Relaxed surfaces of Rb3Ca2F7 (P42/mnm)

Miller indices refer to the conventional cell with roughly a = 6.3 Å, c = 22.9 Å. A slab's termination, or an adsorbate's site, needn't be the most stable one. Unless it was free, the lattice is the bulk crystal's, which may come from another functional.

A (001) slab (8 Ca, 28 F and 12 Rb atoms), relaxed in r2SCAN:
48
Lattice="6.2804 0 0 0 6.2804 0 0 0 36.1907" pbc="T T F"
F 1.367 1.367 7.973
F 4.913 4.913 7.973
Rb 4.794 1.487 8.149
Rb 1.487 4.794 8.149
F 3.14 3.14 9.934
F 3.14 0 10.193
Ca 1.575 1.575 10.157
F 0 3.14 10.193
Ca 4.706 4.706 10.157
F 0 0 10.411
Rb 4.706 1.574 12.402
F 1.737 1.737 12.393
F 4.543 4.543 12.393
Rb 1.574 4.706 12.402
F 0 0 14.392
F 3.14 0 14.587
Ca 1.573 1.573 14.622
F 0 3.14 14.587
Ca 4.707 4.707 14.622
F 3.14 3.14 14.817
Rb 4.758 1.522 16.646
Rb 1.522 4.758 16.646
F 1.413 1.413 16.84
F 4.868 4.868 16.84
F 4.553 1.727 19.351
F 1.727 4.553 19.351
Rb 1.618 1.618 19.545
Rb 4.662 4.662 19.545
F 0 0 21.374
F 3.14 0 21.604
Ca 4.713 1.567 21.568
F 0 3.14 21.604
Ca 1.567 4.713 21.568
F 3.14 3.14 21.799
F 4.877 1.403 23.798
Rb 1.566 1.566 23.789
Rb 4.715 4.715 23.789
F 1.403 4.877 23.798
F 3.14 3.14 25.78
F 3.14 0 25.997
Ca 4.715 1.565 26.034
F 0 3.14 25.997
Ca 1.565 4.715 26.034
F 0 0 26.257
Rb 1.653 1.653 28.042
Rb 4.627 4.627 28.042
F 4.507 1.773 28.217
F 1.773 4.507 28.217
